Relaxed point defects in SnC2N2S2 (P-1)

Each is one defect in a periodic cell, named by the atoms that it adds and removes. Nearby atoms may have rearranged, and its site needn't be the most stable one. Unless it was free, the lattice is the bulk crystal's, which may come from another functional.

One N vacancy (C16N15S16Sn8, charge -3), relaxed in r2SCAN+rVV10:
55
Lattice="-9.3029 -5.6358 -0.0046 -3.2714 -3.7243 -9.9892 0.6817 -11.3374 -0.0392" pbc="T T T"
S -8.684 -16.052 -9.073
S -4.336 -10.388 -9.072
S -4.484 -4.876 -8.999
S -9.047 -10.326 -8.942
C -3.959 -11.937 -8.831
C -8.29 -17.565 -8.696
C -8.582 -11.852 -8.717
N -3.685 -13.065 -8.605
N -8.307 -12.993 -8.571
C -4.228 -6.405 -8.602
N -8.734 -7.36 -8.415
N -4.063 -7.55 -8.318
Sn -6.807 -14.433 -7.7
Sn -7.169 -8.686 -7.542
Sn -2.505 -8.983 -7.364
Sn -2.124 -13.991 -7.256
S -6.649 -6.035 -6.269
S -6.181 -11.692 -6.237
S -1.814 -6.101 -6.179
S -2.025 -11.61 -6.145
N -8.216 -14.459 -6.028
N -3.838 -14.539 -6.001
N -8.609 -9.013 -5.939
N -3.96 -8.915 -5.737
C -7.973 -6.078 -5.328
C -8.977 -14.502 -5.125
C -4.442 -14.699 -4.994
C -7.191 -11.77 -4.978
C -9.262 -9.09 -4.958
C -2.851 -6.089 -4.955
C -4.75 -8.807 -4.868
N -8.262 -17.437 -4.705
C -2.221 -11.979 -4.45
N -7.898 -11.805 -4.037
N -3.603 -6.058 -4.043
S -10.02 -14.573 -3.909
S -5.356 -14.911 -3.691
S -10.187 -9.196 -3.653
S -5.864 -8.688 -3.715
Sn -4.033 -11.9 -3.38
Sn -0.562 -11.955 -3.084
Sn -5.066 -6.248 -2.387
Sn -9.335 -11.928 -2.341
N -2.941 -13.233 -1.825
N -3.472 -7.591 -1.503
N -7.937 -13.332 -1.412
N -7.741 -7.722 -1.447
C -3.463 -3.01 -1.423
C -3.204 -8.725 -1.279
C -7.66 -14.473 -1.208
C -7.742 -8.873 -1.205
S -2.788 -10.245 -0.991
S -3.15 -4.527 -0.957
S -7.283 -15.994 -0.941
S -7.6 -10.472 -0.865

One N vacancy (C16N15S16Sn8, charge +1), loosely relaxed in r2SCAN+rVV10:
55
Lattice="-9.3029 -5.6358 -0.0046 -3.2714 -3.7243 -9.9892 0.6817 -11.3374 -0.0392" pbc="T T T"
S -9.025 -10.38 -9.132
S -4.239 -10.404 -9.095
S -4.577 -4.589 -9.066
S -8.784 -16.059 -9.027
C -8.669 -11.916 -8.796
C -4.147 -6.13 -8.837
C -8.351 -17.59 -8.744
C -3.639 -11.853 -8.699
N -3.878 -7.268 -8.683
N -8.465 -13.057 -8.555
N -8.775 -7.388 -8.505
N -3.252 -12.928 -8.403
Sn -2.407 -8.644 -7.75
Sn -2.596 -3.275 -7.675
Sn -7.268 -8.757 -7.555
Sn -6.987 -14.399 -7.548
S -11.033 -11.7 -6.38
S -6.347 -11.681 -6.374
S -6.602 -6.054 -6.269
N -3.874 -8.82 -6.12
N -3.351 -14.677 -6.044
N -8.512 -14.585 -6.005
N -8.746 -8.912 -5.964
S -2.59 -11.652 -5.374
C -4.09 -14.663 -5.123
C -7.287 -11.767 -5.067
C -4.541 -8.9 -5.148
C -7.669 -6.083 -5.064
C -2.727 -6.134 -5.105
C -9.14 -14.602 -5.004
C -9.414 -8.942 -4.99
N -8.423 -6.085 -4.156
N -7.939 -11.817 -4.086
N -3.401 -6.167 -4.139
C -3.236 -11.775 -4.015
S -5.121 -14.625 -3.888
S -5.478 -9.071 -3.854
S -10.395 -9.004 -3.715
S -0.769 -9.016 -3.688
Sn -4.938 -6.29 -2.585
Sn -9.081 -17.59 -2.491
Sn -9.407 -11.941 -2.472
Sn -4.676 -11.976 -2.19
N -3.504 -7.692 -1.576
N -7.891 -13.314 -1.526
N -8.249 -7.623 -1.544
N -3.126 -13.367 -1.438
C -7.643 -14.455 -1.345
C -7.988 -8.758 -1.344
C -3.241 -8.812 -1.322
C -3.567 -3.178 -1.246
S -7.22 -15.994 -1.087
S -7.57 -10.287 -1.037
S -2.79 -10.328 -0.969
S -3.166 -4.72 -1.01

One N vacancy (C16N15S16Sn8, charge -1, atomic moments summing to 1.1 μB), loosely relaxed in r2SCAN+rVV10:
55
Lattice="-9.3029 -5.6358 -0.0046 -3.2714 -3.7243 -9.9892 0.6817 -11.3374 -0.0392" pbc="T T T"
S -8.676 -16.02 -9.076
S -9.083 -10.354 -9.027
S -4.34 -10.352 -9.018
S -4.527 -4.695 -9.045
C -8.322 -17.541 -8.687
C -8.61 -11.865 -8.723
C -3.882 -11.867 -8.712
C -4.169 -6.221 -8.707
N -8.322 -12.992 -8.512
N -3.587 -12.988 -8.479
N -3.943 -7.363 -8.472
N -8.794 -7.339 -8.388
Sn -6.897 -14.422 -7.558
Sn -2.06 -14.262 -7.479
Sn -7.273 -8.719 -7.549
Sn -2.474 -8.744 -7.541
S -11.081 -11.734 -6.232
S -6.193 -11.746 -6.179
S -6.636 -6.048 -6.212
N -3.595 -14.713 -5.999
N -8.407 -14.524 -5.98
S -1.887 -11.776 -5.976
N -8.718 -8.995 -5.927
N -3.919 -8.864 -5.905
C -7.889 -6.091 -5.191
C -4.268 -14.724 -5.029
C -9.072 -14.567 -5.005
C -9.407 -9.029 -4.97
C -4.685 -8.835 -5.009
C -2.82 -6.137 -4.999
C -7.21 -11.794 -4.925
N -8.124 -17.442 -4.493
C -2.16 -11.946 -4.363
N -3.558 -6.142 -4.079
N -7.92 -11.806 -3.986
S -5.769 -8.837 -3.817
S -5.239 -14.75 -3.746
S -10.019 -14.64 -3.707
S -1.093 -3.469 -3.701
Sn -4.007 -11.936 -3.121
Sn -0.306 -11.991 -2.874
Sn -5.085 -6.3 -2.507
Sn -9.34 -11.899 -2.292
N -2.897 -13.307 -1.756
N -8.099 -7.654 -1.717
N -3.575 -7.674 -1.541
C -7.922 -8.769 -1.379
C -3.257 -8.796 -1.351
C -3.475 -3.102 -1.383
N -7.923 -13.277 -1.335
C -7.681 -14.436 -1.223
S -7.345 -15.99 -1.069
S -2.775 -10.31 -1.062
S -7.572 -10.305 -0.931
S -3.245 -4.634 -0.948

One N vacancy (C16N15S16Sn8, charge -2, atomic moments summing to 0.5 μB), loosely relaxed in r2SCAN+rVV10:
55
Lattice="-9.3029 -5.6358 -0.0046 -3.2714 -3.7243 -9.9892 0.6817 -11.3374 -0.0392" pbc="T T T"
S -8.669 -16.041 -9.066
S -4.567 -4.865 -9.093
S -9.004 -10.323 -8.955
S -4.374 -10.346 -9.035
C -4.017 -11.901 -8.808
C -8.271 -17.553 -8.68
C -8.549 -11.85 -8.713
N -8.276 -12.989 -8.553
N -3.776 -13.042 -8.607
C -4.219 -6.351 -8.626
N -8.713 -7.346 -8.394
N -3.993 -7.469 -8.286
Sn -6.84 -14.449 -7.648
Sn -2.14 -14.076 -7.456
Sn -7.21 -8.703 -7.505
Sn -2.481 -8.856 -7.435
S -11.055 -11.748 -6.186
S -6.172 -11.74 -6.17
S -6.649 -6.002 -6.205
N -3.712 -14.683 -6.063
S -1.914 -11.782 -6.105
N -8.292 -14.486 -5.998
N -8.691 -8.981 -5.92
N -3.891 -8.954 -5.761
C -7.957 -6.051 -5.255
C -4.324 -14.711 -5.052
C -9.03 -14.542 -5.078
C -2.809 -6.123 -4.969
C -7.21 -11.775 -4.933
C -9.359 -9.003 -4.948
C -4.702 -8.841 -4.912
N -8.234 -17.408 -4.613
C -2.191 -12.002 -4.429
N -3.568 -6.105 -4.064
N -7.934 -11.774 -4.004
S -10.047 -14.618 -3.835
S -5.839 -8.738 -3.778
S -5.249 -14.764 -3.737
S -10.306 -9.063 -3.651
Sn -4.092 -12.019 -3.29
Sn -0.497 -11.882 -2.997
Sn -5.066 -6.292 -2.434
Sn -9.377 -11.878 -2.315
N -2.941 -13.304 -1.833
N -7.709 -7.676 -1.544
N -3.538 -7.655 -1.526
N -7.992 -13.28 -1.373
C -3.251 -8.793 -1.356
C -3.463 -3.075 -1.411
C -7.677 -14.416 -1.204
C -7.734 -8.816 -1.25
S -2.81 -10.316 -1.102
S -7.25 -15.933 -0.977
S -3.168 -4.581 -0.922
S -7.634 -10.402 -0.84

One S vacancy (C16N16S15Sn8, charge -2), loosely relaxed in r2SCAN+rVV10:
55
Lattice="-9.3029 -5.6358 -0.0046 -3.2714 -3.7243 -9.9892 0.6817 -11.3374 -0.0392" pbc="T T T"
S -4.338 -10.369 -9.173
S -8.753 -16.057 -9.09
S -4.468 -4.494 -9.019
S -9.25 -10.366 -8.897
C -4.252 -6.045 -8.81
C -8.33 -17.558 -8.691
C -8.731 -11.876 -8.714
N -4.113 -7.227 -8.663
N -8.408 -13.009 -8.587
C -3.68 -11.63 -8.398
N -8.764 -7.34 -8.36
N -3.231 -12.518 -7.771
Sn -2.631 -8.522 -7.805
Sn -6.958 -14.383 -7.635
Sn -7.205 -8.742 -7.606
Sn -1.817 -13.787 -6.644
S -6.295 -11.78 -6.31
N -4.079 -8.842 -6.163
S -6.502 -6.212 -6.245
S -1.88 -6.143 -6.234
N -8.56 -14.512 -6.072
N -3.623 -14.684 -5.804
N -8.423 -9.002 -5.789
C -7.772 -6.109 -5.245
C -9.234 -14.609 -5.11
C -4.632 -8.97 -5.127
C -7.294 -11.843 -5.047
C -2.896 -6.212 -4.989
C -4.356 -14.783 -4.883
C -9.232 -9.104 -4.938
C -1.958 -12.29 -4.786
N -8.009 -17.351 -4.554
N -3.066 -11.998 -4.307
N -7.993 -11.873 -4.1
N -3.615 -6.225 -4.053
S -10.359 -9.237 -3.8
S -5.479 -9.147 -3.773
S -0.871 -9.107 -3.798
S -5.408 -14.987 -3.679
Sn -0.382 -11.875 -3.119
Sn -4.346 -11.842 -2.697
Sn -5.148 -6.35 -2.471
Sn -9.366 -11.952 -2.359
N -8.189 -7.637 -1.839
N -3.017 -13.429 -1.662
N -7.879 -13.262 -1.467
C -7.984 -8.748 -1.508
N -3.621 -7.662 -1.433
C -3.559 -3.234 -1.365
C -7.658 -14.422 -1.292
S -7.346 -15.96 -1.055
S -7.613 -10.287 -1.073
C -3.18 -8.695 -1.065
S -3.303 -4.795 -1.015
S -2.514 -10.082 -0.599

One S vacancy (C16N16S15Sn8, charge -1, atomic moments summing to 0.6 μB), loosely relaxed in r2SCAN+rVV10:
55
Lattice="-9.3029 -5.6358 -0.0046 -3.2714 -3.7243 -9.9892 0.6817 -11.3374 -0.0392" pbc="T T T"
S -4.35 -10.369 -9.184
S -8.774 -16.074 -9.065
S -4.433 -4.441 -9.057
S -9.179 -10.367 -8.949
C -8.677 -11.884 -8.75
C -4.272 -5.992 -8.788
C -8.326 -17.577 -8.683
N -8.368 -13.019 -8.615
N -4.176 -7.171 -8.593
C -3.673 -11.603 -8.395
N -8.737 -7.354 -8.358
N -3.206 -12.483 -7.764
Sn -2.663 -8.477 -7.769
Sn -6.957 -14.43 -7.632
Sn -7.169 -8.736 -7.587
Sn -1.768 -13.731 -6.618
S -6.265 -11.797 -6.29
S -1.851 -6.094 -6.263
S -6.536 -6.173 -6.194
N -8.48 -14.557 -6.067
N -4.058 -8.845 -6.119
N -3.579 -14.672 -5.835
N -8.433 -9.031 -5.799
C -7.81 -6.131 -5.213
C -9.153 -14.624 -5.101
C -4.613 -8.995 -5.088
C -7.281 -11.855 -5.042
C -2.865 -6.18 -5.017
C -4.309 -14.712 -4.907
C -9.238 -9.116 -4.942
C -2.034 -12.246 -4.588
N -8.749 -6.089 -4.499
N -3.169 -12.024 -4.232
N -7.988 -11.875 -4.099
N -3.577 -6.203 -4.077
S -10.383 -9.219 -3.809
S -0.804 -9.094 -3.8
S -5.348 -14.809 -3.677
S -5.462 -9.187 -3.736
Sn -9.503 -17.62 -2.892
Sn -4.554 -11.984 -2.584
Sn -5.097 -6.342 -2.512
Sn -9.392 -11.983 -2.409
N -8.263 -7.624 -1.891
N -3.038 -13.363 -1.554
N -7.883 -13.265 -1.484
C -8.037 -8.725 -1.539
N -3.586 -7.674 -1.47
C -7.663 -14.424 -1.321
C -3.258 -8.795 -1.286
C -3.561 -3.18 -1.311
S -7.34 -15.971 -1.103
S -7.649 -10.238 -1.064
S -2.751 -10.304 -1.01
S -3.269 -4.743 -1.023

One Sn vacancy (C16N16S16Sn7, charge -2), loosely relaxed in r2SCAN+rVV10:
55
Lattice="-9.3029 -5.6358 -0.0046 -3.2714 -3.7243 -9.9892 0.6817 -11.3374 -0.0392" pbc="T T T"
S -8.7 -16.056 -9.106
S -4.25 -10.175 -9.146
S -9.105 -10.392 -9.047
S -4.417 -4.654 -9.022
C -8.321 -17.586 -8.841
C -8.532 -11.905 -8.815
C -4.314 -11.763 -8.802
C -4.128 -6.18 -8.651
N -8.16 -13.009 -8.643
N -4.435 -12.912 -8.572
N -8.738 -7.388 -8.6
N -3.925 -7.316 -8.36
Sn -7.302 -8.779 -7.684
Sn -6.183 -14.38 -7.623
Sn -2.436 -8.769 -7.541
S -1.714 -11.724 -6.469
S -6.263 -11.63 -6.308
S -6.542 -6.205 -6.241
N -4.532 -14.458 -5.965
S -10.921 -11.864 -6.048
N -8.728 -8.906 -6.002
N -3.875 -8.936 -5.893
N -7.822 -14.588 -5.808
C -2.589 -11.828 -5.139
C -9.441 -8.921 -5.064
C -8.682 -14.66 -5.009
C -7.226 -11.745 -5.031
C -7.58 -6.182 -5.017
C -2.788 -6.131 -4.951
C -4.576 -8.956 -4.946
C -4.819 -14.591 -4.825
N -3.199 -11.909 -4.123
N -7.886 -11.8 -4.053
N -8.311 -6.15 -4.088
N -3.639 -6.017 -4.136
S -9.869 -14.769 -3.894
S -1.134 -3.338 -3.793
S -5.58 -9.011 -3.686
S -5.292 -14.768 -3.287
Sn -9.475 -12.055 -2.584
Sn -9.11 -17.616 -2.525
Sn -4.578 -11.966 -2.449
Sn -4.968 -6.266 -2.417
N -3.348 -7.621 -1.555
N -8.052 -13.346 -1.491
N -3.01 -13.274 -1.5
N -8.283 -7.665 -1.549
C -3.102 -8.77 -1.409
C -8.074 -8.809 -1.331
C -3.47 -3.083 -1.282
C -7.821 -14.479 -1.238
S -2.687 -10.31 -1.19
S -7.716 -10.348 -1.015
S -3.076 -4.624 -1.015
S -7.442 -15.996 -0.87

One interstitial N atom (C16N17S16Sn8, charge +1), loosely relaxed in r2SCAN+rVV10:
57
Lattice="-9.3029 -5.6358 -0.0046 -3.2714 -3.7243 -9.9892 0.6817 -11.3374 -0.0392" pbc="T T T"
S -4.248 -10.411 -9.16
S -4.847 -4.742 -9.231
S -9.024 -10.392 -8.968
S -8.814 -16.146 -8.911
C -4.318 -6.201 -8.812
C -8.319 -17.667 -8.677
C -8.643 -11.943 -8.708
C -3.705 -11.842 -8.648
N -8.435 -13.092 -8.527
N -8.682 -7.456 -8.469
N -3.985 -7.29 -8.489
N -3.341 -12.893 -8.255
Sn -7.015 -8.806 -7.785
Sn -6.898 -14.459 -7.594
Sn -2.579 -8.667 -7.562
Sn -2.831 -3.281 -7.526
S -6.253 -11.747 -6.385
S -6.613 -6.04 -6.278
S -11.01 -11.856 -6.176
N -10.515 -18.9 -5.974
N -3.694 -14.74 -5.993
N -4.119 -8.847 -5.998
N -8.333 -14.566 -5.927
N -8.156 -9.045 -5.791
S -1.299 -11.622 -5.679
C -9.161 -8.866 -5.224
C -4.354 -14.691 -5.015
C -9.064 -14.545 -5.006
C -7.131 -11.838 -5.042
C -4.706 -8.901 -4.972
C -2.773 -6.184 -4.966
C -7.619 -6.065 -5.026
C -2.686 -11.568 -4.757
S -10.683 -8.538 -4.62
N -3.646 -11.674 -4.102
N -8.335 -6.071 -4.085
N -3.517 -6.126 -4.054
N -7.724 -11.897 -4.018
S -0.807 -8.925 -3.77
S -5.315 -14.674 -3.719
S -5.57 -9.001 -3.62
Sn -9.118 -17.461 -2.499
Sn -9.309 -11.989 -2.52
Sn -4.969 -6.289 -2.429
Sn -4.864 -11.985 -2.215
N -8.537 -7.796 -1.745
N -3.199 -13.334 -1.584
N -7.992 -13.421 -1.504
N -3.455 -7.65 -1.469
C -8.191 -8.862 -1.376
C -7.733 -14.552 -1.285
C -3.238 -8.796 -1.28
C -3.566 -3.116 -1.335
S -3.079 -4.629 -1.053
S -7.302 -16.079 -0.974
S -2.852 -10.341 -1.005
S -7.666 -10.31 -0.891

One interstitial N atom (C16N17S16Sn8, charge +3), loosely relaxed in r2SCAN+rVV10:
57
Lattice="-9.3029 -5.6358 -0.0046 -3.2714 -3.7243 -9.9892 0.6817 -11.3374 -0.0392" pbc="T T T"
S -4.395 -4.563 -9.084
S -8.928 -16.128 -8.977
S -4.129 -10.657 -8.985
S -9.211 -10.337 -8.956
C -8.784 -11.889 -8.751
C -4.155 -6.154 -8.775
C -8.416 -17.632 -8.671
N -8.531 -13.034 -8.614
C -3.389 -12.018 -8.559
N -4.029 -7.31 -8.597
N -8.761 -7.405 -8.403
N -2.837 -13.028 -8.282
Sn -7.068 -8.756 -7.866
Sn -6.985 -14.388 -7.718
Sn -2.567 -8.755 -7.657
Sn -3.244 -3.428 -7.093
S -2.025 -5.637 -6.453
S -6.297 -11.743 -6.408
S -6.508 -6.132 -6.373
N -4.029 -8.865 -6.058
N -8.361 -14.567 -6.043
N -4.193 -14.544 -5.946
S -1.324 -11.949 -5.801
N -8.131 -9.076 -5.842
N -1.965 -2.301 -5.793
C -9.072 -8.964 -5.165
C -9.087 -14.588 -5.117
C -7.187 -11.86 -5.073
C -7.515 -6.109 -5.119
C -2.912 -5.894 -5.083
C -4.627 -8.897 -5.035
C -4.662 -14.586 -4.846
C -2.62 -11.726 -4.763
S -10.56 -8.696 -4.455
N -8.229 -6.085 -4.175
N -7.801 -11.922 -4.062
N -3.48 -6.09 -4.08
N -3.512 -11.676 -4.015
S -0.842 -9.014 -3.892
S -5.495 -8.959 -3.685
S -5.423 -14.631 -3.463
Sn -8.983 -17.443 -2.598
Sn -9.362 -12.065 -2.555
Sn -4.985 -6.286 -2.37
Sn -4.768 -11.803 -2.055
N -8.443 -7.82 -1.795
N -8.031 -13.469 -1.514
N -3.168 -13.231 -1.395
C -8.185 -8.906 -1.412
N -3.444 -7.572 -1.428
C -7.734 -14.591 -1.304
C -3.169 -8.708 -1.25
C -3.559 -3.034 -1.244
S -3.09 -4.576 -1.087
S -7.246 -16.103 -0.998
S -2.704 -10.235 -0.998
S -7.757 -10.381 -0.898

One interstitial N atom (C16N17S16Sn8, charge -1), loosely relaxed in r2SCAN+rVV10:
57
Lattice="-9.3029 -5.6358 -0.0046 -3.2714 -3.7243 -9.9892 0.6817 -11.3374 -0.0392" pbc="T T T"
S -8.54 -15.941 -9.13
S -4.339 -10.324 -9.092
S -4.625 -4.7 -9.087
S -9.06 -10.334 -8.988
C -8.127 -17.477 -8.836
C -3.987 -11.874 -8.795
C -8.574 -11.848 -8.724
C -4.447 -6.26 -8.672
N -8.258 -12.975 -8.552
N -3.79 -13.018 -8.568
N -8.541 -7.272 -8.606
N -4.356 -7.401 -8.367
Sn -2.381 -8.925 -7.69
Sn -6.772 -14.345 -7.582
Sn -7.175 -8.672 -7.5
Sn -2.261 -14.242 -7.43
S -10.559 -16.897 -7.061
S -1.87 -5.961 -6.311
S -6.182 -11.738 -6.222
S -6.631 -6.082 -6.168
N -2.301 -12.3 -6.149
N -3.854 -14.712 -5.969
N -8.264 -14.5 -5.965
N -8.778 -8.782 -5.98
N -3.679 -9.178 -5.927
C -9.004 -14.581 -5.051
C -2.705 -12.07 -4.984
C -7.255 -11.783 -5.025
C -4.451 -9.085 -5.039
C -9.478 -8.851 -5.033
C -7.713 -6.107 -4.976
C -2.838 -6.089 -5.044
C -4.429 -14.719 -4.939
N -8.004 -11.802 -4.114
N -3.516 -6.173 -4.077
N -8.464 -6.108 -4.066
N -3.064 -11.953 -3.856
S -10.054 -14.694 -3.834
S -5.535 -9.037 -3.847
S -1.184 -3.324 -3.773
S -5.31 -14.767 -3.588
Sn -9.496 -11.988 -2.538
Sn -4.979 -6.352 -2.509
Sn -9.206 -17.634 -2.431
Sn -4.618 -11.993 -2.4
N -8.016 -13.325 -1.514
N -8.332 -7.657 -1.524
N -3.459 -7.705 -1.536
N -3.185 -13.401 -1.401
C -7.765 -14.459 -1.288
C -8.081 -8.799 -1.349
C -3.205 -8.838 -1.316
C -3.584 -3.203 -1.24
S -7.653 -10.333 -1.097
S -7.35 -15.982 -0.969
S -2.786 -10.357 -0.98
S -3.143 -4.739 -1.024

One interstitial N atom (C16N17S16Sn8, charge -3), loosely relaxed in r2SCAN+rVV10:
57
Lattice="-9.3029 -5.6358 -0.0046 -3.2714 -3.7243 -9.9892 0.6817 -11.3374 -0.0392" pbc="T T T"
S -7.776 -16.611 -9.35
N -10.314 -17.606 -9.181
S -9.07 -10.494 -9.074
S -4.449 -10.3 -8.997
S -4.672 -4.758 -9.045
C -4.063 -11.875 -8.86
C -8.991 -17.785 -8.803
N -3.825 -13.028 -8.784
C -8.666 -12.021 -8.772
C -4.244 -6.27 -8.755
N -8.44 -13.171 -8.587
N -3.965 -7.4 -8.519
Sn -10.909 -19.627 -8.112
N -9.39 -7.451 -7.999
Sn -6.919 -14.593 -7.744
Sn -2.51 -8.853 -7.659
Sn -7.483 -8.306 -7.567
S -6.334 -11.761 -6.314
S -1.741 -11.588 -6.322
N -8.46 -14.841 -6.171
S -6.651 -5.945 -6.169
S -10.961 -11.862 -6.14
N -3.933 -8.884 -5.965
N -3.58 -14.58 -5.858
N -8.462 -9.012 -5.757
C -9.057 -14.792 -5.153
C -2.759 -11.675 -5.083
C -7.22 -11.864 -4.989
C -4.646 -8.908 -5.026
C -2.765 -6.168 -4.981
C -4.307 -14.608 -4.937
C -9.296 -8.951 -4.916
C -7.628 -6.025 -4.884
N -3.503 -11.673 -4.171
N -3.579 -6.102 -4.124
N -7.829 -11.915 -3.974
N -8.29 -6.061 -3.912
S -9.951 -14.791 -3.815
S -5.643 -8.962 -3.766
S -10.416 -8.902 -3.784
S -5.353 -14.702 -3.67
Sn -5.006 -6.268 -2.479
Sn -4.738 -12.181 -2.405
Sn -9.3 -12.143 -2.384
Sn -8.931 -17.333 -2.13
N -2.867 -13.386 -2.001
C -3.421 -3.158 -1.572
N -3.502 -7.681 -1.528
N -7.914 -13.292 -1.355
N -8.21 -7.624 -1.442
C -3.234 -8.82 -1.349
C -7.993 -8.768 -1.244
S -2.791 -10.346 -1.095
S -7.615 -10.313 -0.962
S -3.187 -4.652 -1.024
S -7.092 -15.941 -0.884
C -7.415 -14.05 -0.519

One interstitial N atom (C16N17S16Sn8, charge +2, atomic moments summing to 0.7 μB), loosely relaxed in r2SCAN+rVV10:
57
Lattice="-9.3029 -5.6358 -0.0046 -3.2714 -3.7243 -9.9892 0.6817 -11.3374 -0.0392" pbc="T T T"
S -4.158 -10.442 -9.105
S -4.66 -4.651 -9.13
S -8.856 -16.139 -8.951
S -9.121 -10.369 -8.931
C -4.256 -6.185 -8.813
C -8.362 -17.654 -8.672
C -8.711 -11.921 -8.706
N -8.473 -13.068 -8.554
C -3.619 -11.873 -8.589
N -4.017 -7.317 -8.579
N -8.721 -7.436 -8.427
N -3.274 -12.929 -8.195
Sn -7.04 -8.788 -7.813
Sn -6.928 -14.438 -7.643
Sn -2.594 -8.671 -7.589
Sn -2.982 -3.352 -7.37
S -6.246 -11.767 -6.404
S -6.585 -6.057 -6.311
S -1.92 -5.911 -6.346
N -10.489 -19.07 -5.956
N -8.344 -14.577 -5.978
N -4.114 -8.838 -6.034
N -3.791 -14.732 -5.926
S -10.603 -17.403 -5.798
N -8.097 -9.062 -5.762
C -9.091 -8.898 -5.175
C -9.099 -14.545 -5.076
C -7.125 -11.863 -5.061
C -7.586 -6.066 -5.054
C -4.682 -8.903 -4.995
C -2.864 -6.039 -5.028
C -4.426 -14.694 -4.927
C -2.656 -11.662 -4.819
S -10.609 -8.58 -4.544
N -3.577 -11.706 -4.106
N -8.299 -6.064 -4.11
N -7.717 -11.925 -4.038
N -3.505 -6.109 -4.046
S -0.881 -8.904 -3.874
S -5.354 -14.672 -3.623
S -5.517 -9.009 -3.628
Sn -9.072 -17.441 -2.535
Sn -9.298 -12.012 -2.546
Sn -4.981 -6.292 -2.387
Sn -4.815 -11.925 -2.174
N -8.542 -7.817 -1.776
N -8 -13.456 -1.529
N -3.161 -13.299 -1.508
C -8.197 -8.879 -1.398
N -3.443 -7.62 -1.442
C -7.741 -14.578 -1.277
C -3.213 -8.765 -1.262
C -3.552 -3.093 -1.289
S -2.804 -10.308 -1.006
S -3.09 -4.623 -1.044
S -7.306 -16.098 -0.922
S -7.671 -10.324 -0.899

One interstitial N atom (C16N17S16Sn8, charge -2, atomic moments summing to 0.7 μB), loosely relaxed in r2SCAN+rVV10:
57
Lattice="-9.3029 -5.6358 -0.0046 -3.2714 -3.7243 -9.9892 0.6817 -11.3374 -0.0392" pbc="T T T"
N -10.302 -17.532 -9.309
S -7.774 -16.559 -9.343
S -9.125 -10.483 -9.081
S -4.667 -4.725 -9.063
S -4.412 -10.316 -9.01
C -8.996 -17.734 -8.859
C -8.684 -11.997 -8.765
C -3.993 -11.866 -8.804
N -3.721 -13.009 -8.668
C -4.246 -6.234 -8.746
N -8.431 -13.14 -8.572
N -3.973 -7.361 -8.493
N -9.459 -7.398 -8.045
Sn -11.03 -19.683 -7.911
Sn -6.915 -14.544 -7.706
Sn -2.502 -8.774 -7.62
Sn -7.552 -8.289 -7.596
S -6.346 -11.731 -6.322
S -1.653 -11.614 -6.319
S -6.66 -5.97 -6.176
N -8.446 -14.784 -6.127
S -10.949 -11.855 -6.136
N -3.945 -8.883 -5.962
N -3.53 -14.547 -5.893
N -8.499 -8.987 -5.771
C -9.046 -14.754 -5.111
C -2.711 -11.696 -5.104
C -4.268 -14.588 -4.981
C -7.221 -11.85 -4.994
C -4.649 -8.915 -5.016
C -2.76 -6.168 -4.973
C -9.326 -8.919 -4.926
C -7.635 -6.042 -4.893
N -3.462 -11.71 -4.199
N -3.569 -6.107 -4.113
N -7.819 -11.915 -3.973
N -8.301 -6.069 -3.923
S -9.944 -14.762 -3.775
S -5.64 -8.98 -3.751
S -1.148 -3.23 -3.779
S -5.338 -14.672 -3.736
Sn -4.995 -6.298 -2.474
Sn -4.696 -12.182 -2.419
Sn -9.287 -12.139 -2.39
Sn -9.043 -17.46 -2.248
N -2.859 -13.401 -1.99
C -3.417 -3.171 -1.551
N -3.497 -7.694 -1.528
N -7.846 -13.417 -1.443
N -8.276 -7.673 -1.437
C -3.215 -8.827 -1.338
C -8.033 -8.813 -1.241
S -2.763 -10.348 -1.062
S -3.191 -4.667 -1.005
S -7.195 -15.985 -0.862
S -7.601 -10.34 -0.935
C -7.401 -14.235 -0.59

One interstitial S atom (C16N16S17Sn8, charge -2), loosely relaxed in r2SCAN+rVV10:
57
Lattice="-9.3029 -5.6358 -0.0046 -3.2714 -3.7243 -9.9892 0.6817 -11.3374 -0.0392" pbc="T T T"
S -8.553 -15.997 -9.256
S -4.637 -10.491 -9.239
C -4.174 -12.023 -9.056
S -9.127 -10.352 -9.062
S -4.827 -4.805 -8.996
N -3.874 -13.161 -8.914
C -8.311 -17.511 -8.792
C -8.756 -11.877 -8.686
C -4.364 -6.322 -8.735
N -4.086 -7.461 -8.573
N -8.537 -13.007 -8.414
N -8.868 -7.305 -8.421
Sn -2.324 -14.284 -7.688
Sn -2.639 -8.96 -7.736
Sn -7.414 -8.693 -7.482
Sn -7.034 -14.347 -7.374
S -6.475 -11.531 -6.362
S -3.062 -11.958 -6.34
S -11.022 -12.047 -6.223
S -6.767 -6.142 -6.067
N -4.301 -3.744 -6.058
S -9.833 -16.335 -6.048
N -8.941 -8.914 -5.953
N -4.036 -8.871 -6.015
N -8.22 -14.305 -5.653
C -1.818 -11.543 -5.195
C -9.082 -14.989 -5.058
C -4.272 -14.962 -5.12
C -4.734 -8.897 -5.065
C -7.3 -11.648 -4.987
C -2.79 -6.329 -5.023
C -9.546 -9.007 -4.939
C -7.808 -6.199 -4.836
N -3.555 -6.245 -4.128
N -1.88 -11.791 -3.941
N -7.851 -11.705 -3.948
N -8.572 -6.202 -3.939
S -5.201 -14.821 -3.819
S -5.733 -8.973 -3.804
S -1.113 -3.51 -3.598
S -9.774 -14.708 -3.471
Sn -3.939 -12.024 -3.24
Sn -5.093 -6.366 -2.575
Sn -9.356 -12 -2.394
Sn -0.165 -11.61 -2.407
N -3.018 -13.381 -1.75
N -3.607 -7.735 -1.588
C -3.386 -8.88 -1.396
C -3.57 -3.182 -1.419
N -7.819 -13.203 -1.299
N -8.17 -7.587 -1.332
C -7.511 -14.339 -1.151
C -7.981 -8.74 -1.179
S -3.043 -10.416 -1.056
S -7.093 -15.874 -0.957
S -3.302 -4.713 -1.006
S -7.627 -10.318 -0.94
